Relaxed structures: Fm-3m Pt(100) on I4/mmm ZrAl3(001)

2 cells of Pt(100) on 1 of ZrAl3(001), with [010] along [010]; the film is strained by +1.5% and +1.5% in the plane and −2.5% along its normal. The learned potential PET-MAD placed the film on the substrate, for up to three pairs of terminations. DFT then relaxed up to 6 Å on each side of the interface, with the rest of the substrate held and the rest of the film rigid, and the same atoms of each slab alone.

The interface (Al12Pt12Zr4), relaxed in r2SCAN+rVV10:
28
Lattice="3.994 0 0 0 3.994 0 0 0 40.32" pbc="T T F"
Al 1.994 1.998 7.098
Zr 3.993 3.992 7.27
Al 1.998 0.001 9.225
Al 0 1.996 9.225
Zr 0.004 3.992 11.241
Al 2 1.995 11.41
Al 1.997 0 13.5
Al 0 1.997 13.5
Al 0 0 15.641
Zr 1.997 1.997 15.753
Al 1.997 0 17.785
Al 0 1.997 17.785
Zr 1.997 1.996 19.854
Al 0 3.993 19.943
Al 3.994 1.996 22.028
Al 1.997 3.993 22.028
Pt 1.997 1.996 23.532
Pt 3.994 3.993 23.642
Pt 3.992 1.996 25.656
Pt 1.996 3.993 25.656
Pt 1.995 1.996 27.559
Pt 3.992 3.993 27.586
Pt 3.992 1.996 29.439
Pt 1.995 3.993 29.439
Pt 1.997 1.995 31.351
Pt 0 3.992 31.351
Pt 0 1.996 33.216
Pt 1.997 3.993 33.216

The strained slab of Fm-3m Pt(100) alone (Pt12), relaxed in r2SCAN+rVV10:
12
Lattice="3.994 0 0 0 3.994 0 0 0 23.04" pbc="T T F"
Pt 1.993 1.993 6.837
Pt 3.99 3.991 6.837
Pt 3.989 1.993 8.68
Pt 1.992 3.99 8.68
Pt 1.992 1.993 10.569
Pt 3.989 3.99 10.569
Pt 3.989 1.993 12.473
Pt 1.992 3.99 12.473
Pt 1.993 1.993 14.386
Pt 3.99 3.99 14.386
Pt 3.99 1.994 16.251
Pt 1.993 3.991 16.251

The interface (Al12Pt12Zr4), relaxed in r2SCAN+rVV10:
28
Lattice="3.994 0 0 0 3.994 0 0 0 40.32" pbc="T T F"
Al 3.988 1.996 6.97
Al 1.994 3.993 6.971
Al 3.989 0 9.075
Zr 1.993 1.996 9.171
Al 1.994 0 11.204
Al 3.991 1.996 11.206
Zr 1.997 1.997 13.223
Al 0 0 13.335
Al 1.997 0 15.477
Al 0 1.997 15.477
Al 1.997 1.997 17.591
Zr 0 0 17.733
Al 1.997 0 19.745
Al 0 1.998 19.745
Zr 0.001 0.001 21.739
Al 1.998 1.998 22.057
Pt 1.998 0.001 23.759
Pt 0.001 1.998 23.759
Pt 0.001 0.002 25.797
Pt 1.998 1.999 25.782
Pt 1.998 0.002 27.698
Pt 0.001 1.999 27.698
Pt 0.001 0.002 29.572
Pt 1.998 1.999 29.572
Pt 2 0.002 31.485
Pt 0.003 1.999 31.485
Pt 0.003 0.003 33.35
Pt 2 2 33.35
